Relaxed structures: I4/mcm CoSn2(100) on I-42d CuAlSe2(101)

2 cells of CoSn2(100) on 2 of CuAlSe2(101), with [001] along [010]; the film is strained by +2.9% and −1.9% in the plane and −0.1% along its normal. The learned potential PET-MAD placed the film on the substrate, for up to three pairs of terminations. DFT then relaxed up to 6 Å on each side of the interface, with the rest of the substrate held and the rest of the film rigid, and the same atoms of each slab alone.

The interface (20 Al, 16 Co, 20 Cu, 40 Se and 32 Sn atoms), relaxed in r2SCAN+rVV10:
128
Lattice="5.5753 0 0 0 12.3435 0 0 0 50.4" pbc="T T F"
Se 4.197 5.327 6.777
Se 1.409 11.499 6.777
Se 1.351 2.928 7.737
Se 4.138 9.099 7.737
Al 2.342 0.839 8.023
Al 5.13 7.01 8.023
Al 2.795 4.652 8.524
Al 0.007 10.823 8.524
Se 4.282 0.416 9.279
Se 1.495 6.588 9.279
Cu 0.175 2.303 9.719
Cu 2.963 8.474 9.719
Se 4.17 4.068 10.432
Se 1.383 10.24 10.432
Cu 5.533 5.962 11.008
Cu 2.746 12.133 11.008
Se 1.403 1.677 11.704
Se 4.191 7.849 11.704
Al 2.788 3.53 12.3
Al 0 9.701 12.3
Se 1.405 5.387 12.922
Se 4.193 11.559 12.922
Al 0 1.073 13.544
Al 2.788 7.245 13.544
Se 4.181 2.926 14.156
Se 1.394 9.098 14.156
Cu 0 4.789 14.788
Cu 2.788 10.961 14.788
Se 1.382 0.475 15.409
Se 4.17 6.646 15.409
Cu 2.788 2.333 16.031
Cu 0 8.504 16.031
Se 1.394 4.195 16.663
Se 4.181 10.367 16.663
Al 2.788 6.048 17.275
Al 0 12.22 17.275
Se 4.193 1.734 17.896
Se 1.405 7.906 17.896
Al 0 3.592 18.518
Al 2.788 9.763 18.518
Se 4.181 5.444 19.13
Se 1.394 11.616 19.13
Cu 2.788 1.135 19.762
Cu 0 7.307 19.762
Se 1.382 2.993 20.384
Se 4.17 9.165 20.384
Cu 2.788 4.851 21.005
Cu 0 11.023 21.005
Se 4.181 0.542 21.637
Se 1.394 6.714 21.637
Al 0 2.394 22.249
Al 2.788 8.566 22.249
Se 4.193 4.252 22.871
Se 1.405 10.424 22.871
Al 0 6.11 23.492
Al 2.788 12.282 23.492
Se 1.394 1.791 24.104
Se 4.181 7.962 24.104
Cu 2.788 3.654 24.736
Cu 0 9.825 24.736
Se 1.382 5.511 25.358
Se 4.17 11.683 25.358
Cu 5.571 1.192 25.977
Cu 2.825 7.338 26.004
Se 1.435 9.231 26.534
Se 4.17 3.059 26.589
Al 5.56 4.901 27.213
Al 2.822 11.069 27.25
Se 1.433 0.6 27.811
Se 4.162 6.711 27.909
Al 5.564 8.624 28.337
Al 2.814 2.463 28.473
Se 1.268 4.218 29.139
Se 4.242 10.477 29.092
Cu 5.5 0.153 29.607
Cu 2.749 6.018 29.845
Se 1.567 8.135 30.037
Se 3.96 1.785 30.414
Cu 0.171 3.296 31.277
Sn 1.225 0.852 31.819
Cu 3.058 7.398 31.907
Sn 3.052 4.578 32.001
Sn 2.96 10.648 32.053
Sn 0.1 7.435 32.16
Co 1.619 2.948 33.331
Co 4.454 2.99 33.385
Co 1.631 9.023 33.523
Co 4.316 9.088 33.467
Sn 0.253 5.026 33.985
Sn 0.207 11.159 33.992
Sn 3.103 0.922 34.187
Sn 2.975 7.059 34.424
Sn 0.283 1.865 35.272
Sn 3.015 4.005 35.283
Sn 0.184 8.062 35.403
Sn 3.001 10.246 35.357
Co 1.594 6.027 36.345
Co 4.411 6.003 36.311
Co 1.625 12.213 36.334
Co 4.433 12.227 36.317
Sn 3.015 1.931 37.408
Sn 0.227 3.981 37.409
Sn 3.015 8.102 37.408
Sn 0.227 10.153 37.409
Sn 0.229 0.898 38.436
Sn 3.014 5.014 38.438
Sn 0.229 7.07 38.436
Sn 3.014 11.185 38.438
Co 1.621 2.955 39.468
Co 4.408 2.953 39.468
Co 1.621 9.127 39.468
Co 4.408 9.125 39.468
Sn 3.012 0.974 40.466
Sn 0.225 4.934 40.462
Sn 3.012 7.145 40.466
Sn 0.225 11.106 40.462
Sn 0.223 1.971 41.807
Sn 3.012 3.933 41.807
Sn 0.223 8.143 41.807
Sn 3.012 10.105 41.807
Co 1.615 6.037 42.31
Co 4.406 6.034 42.31
Co 1.615 12.208 42.31
Co 4.406 12.206 42.31
Sn 3.013 1.482 43.675
Sn 0.225 4.417 43.681
Sn 3.013 7.654 43.675
Sn 0.225 10.588 43.681

The strained slab of I4/mcm CoSn2(100) alone (16 Co and 32 Sn atoms), relaxed in r2SCAN+rVV10:
48
Lattice="5.5753 0 0 0 12.3435 0 0 0 25.6" pbc="T T F"
Sn 0.214 1.306 7.022
Sn 3.001 4.537 7.022
Sn 0.209 7.478 7.022
Sn 2.996 10.712 7.023
Co 1.605 2.924 8.379
Co 4.395 2.923 8.379
Co 1.602 9.095 8.378
Co 4.392 9.095 8.378
Sn 3 0.835 8.932
Sn 0.212 5.013 8.931
Sn 2.998 7.006 8.928
Sn 0.21 11.185 8.931
Sn 0.212 1.81 10.239
Sn 3 4.039 10.237
Sn 0.21 7.981 10.238
Sn 2.998 10.209 10.238
Co 1.606 6.011 11.227
Co 4.393 6.009 11.231
Co 1.607 12.182 11.23
Co 4.392 12.181 11.227
Sn 3.001 1.901 12.291
Sn 0.213 3.951 12.292
Sn 3.001 8.072 12.291
Sn 0.213 10.123 12.292
Sn 0.214 0.868 13.319
Sn 2.999 4.983 13.32
Sn 0.214 7.039 13.319
Sn 2.999 11.155 13.32
Co 1.607 2.925 14.351
Co 4.394 2.923 14.351
Co 1.607 9.097 14.351
Co 4.394 9.095 14.351
Sn 2.998 0.943 15.349
Sn 0.21 4.904 15.345
Sn 2.998 7.115 15.349
Sn 0.21 11.076 15.345
Sn 0.209 1.941 16.69
Sn 2.997 3.903 16.69
Sn 0.209 8.113 16.69
Sn 2.997 10.075 16.69
Co 1.6 6.006 17.193
Co 4.391 6.004 17.192
Co 1.6 12.178 17.193
Co 4.391 12.176 17.192
Sn 2.998 1.452 18.558
Sn 0.21 4.386 18.564
Sn 2.998 7.623 18.558
Sn 0.21 10.558 18.564

The interface (20 Al, 16 Co, 20 Cu, 40 Se and 32 Sn atoms), relaxed in r2SCAN+rVV10:
128
Lattice="5.5753 0 0 0 12.3435 0 0 0 50.4" pbc="T T F"
Se 3.804 1.655 6.511
Se 1.016 7.827 6.511
Cu 5.459 0.36 7.296
Cu 2.671 6.532 7.296
Cu 5.234 2.908 7.849
Cu 2.446 9.079 7.849
Se 4.31 5.214 8.137
Se 1.522 11.385 8.137
Al 2.887 1.017 8.589
Al 0.099 7.189 8.589
Se 1.459 2.843 9.351
Se 4.247 9.015 9.351
Al 2.794 4.758 9.943
Al 0.006 10.93 9.943
Se 4.179 0.419 10.561
Se 1.391 6.59 10.561
Cu 0 2.277 11.178
Cu 2.787 8.448 11.178
Se 4.17 4.128 11.808
Se 1.382 10.3 11.808
Cu 0 5.986 12.43
Cu 2.788 12.158 12.43
Se 1.394 1.677 13.062
Se 4.181 7.849 13.062
Al 2.788 3.53 13.673
Al 0 9.701 13.673
Se 1.405 5.387 14.295
Se 4.193 11.559 14.295
Al 0 1.073 14.917
Al 2.788 7.245 14.917
Se 4.181 2.926 15.528
Se 1.394 9.098 15.528
Cu 0 4.789 16.16
Cu 2.788 10.961 16.16
Se 1.382 0.475 16.782
Se 4.17 6.646 16.782
Cu 2.788 2.333 17.404
Cu 0 8.504 17.404
Se 1.394 4.195 18.036
Se 4.181 10.367 18.036
Al 2.788 6.048 18.647
Al 0 12.22 18.647
Se 4.193 1.734 19.269
Se 1.405 7.906 19.269
Al 0 3.592 19.891
Al 2.788 9.763 19.891
Se 4.181 5.444 20.502
Se 1.394 11.616 20.502
Cu 2.788 1.135 21.134
Cu 0 7.307 21.134
Se 1.382 2.993 21.756
Se 4.17 9.165 21.756
Cu 2.788 4.851 22.378
Cu 0 11.023 22.378
Se 4.181 0.542 23.01
Se 1.394 6.714 23.01
Al 0 2.394 23.621
Al 2.788 8.566 23.621
Se 4.193 4.252 24.243
Se 1.405 10.424 24.243
Al 0 6.11 24.865
Al 2.788 12.282 24.865
Se 1.417 1.812 25.465
Se 4.144 7.923 25.509
Cu 2.812 3.671 26.145
Cu 5.525 9.799 26.063
Se 1.403 5.539 26.74
Se 4.167 11.689 26.698
Cu 0.02 1.193 27.304
Cu 2.887 7.332 27.532
Se 1.373 9.201 27.9
Se 4.219 3.033 28.005
Al 2.661 11.135 28.481
Al 0.016 4.922 28.596
Se 1.243 0.543 29.243
Se 4.336 6.827 29.418
Al 2.83 2.22 29.829
Al 5.572 8.912 29.836
Se 1.726 4.356 30.204
Se 3.89 10.496 30.371
Sn 0.88 10.076 32.235
Sn 3.475 0.985 32.251
Sn 3.351 7.115 32.361
Sn 0.461 3.922 32.497
Co 4.862 11.746 33.677
Co 2.043 11.754 33.682
Co 1.946 5.577 33.793
Co 4.74 5.587 33.783
Sn 0.649 1.474 34.236
Sn 3.324 3.478 34.319
Sn 0.575 7.687 34.287
Sn 3.462 9.686 34.268
Sn 3.42 0.507 35.556
Sn 3.38 6.711 35.614
Sn 0.651 10.657 35.575
Sn 0.587 4.495 35.654
Co 4.794 2.486 36.525
Co 2.012 2.504 36.572
Co 2.012 8.68 36.578
Co 4.804 8.697 36.566
Sn 0.62 0.449 37.64
Sn 3.408 4.571 37.64
Sn 0.62 6.621 37.64
Sn 3.408 10.742 37.64
Sn 3.407 1.482 38.669
Sn 0.621 3.538 38.667
Sn 3.407 7.653 38.669
Sn 0.621 9.71 38.667
Co 2.014 5.595 39.7
Co 4.801 5.593 39.7
Co 2.014 11.767 39.7
Co 4.801 11.765 39.7
Sn 0.617 1.402 40.694
Sn 3.405 3.613 40.698
Sn 0.617 7.574 40.694
Sn 3.405 9.785 40.698
Sn 3.405 0.401 42.039
Sn 0.616 4.611 42.039
Sn 3.405 6.573 42.039
Sn 0.616 10.783 42.039
Co 2.007 2.505 42.541
Co 4.799 2.502 42.541
Co 2.007 8.676 42.541
Co 4.799 8.674 42.541
Sn 0.617 0.885 43.912
Sn 3.406 4.122 43.906
Sn 0.617 7.056 43.912
Sn 3.406 10.293 43.906
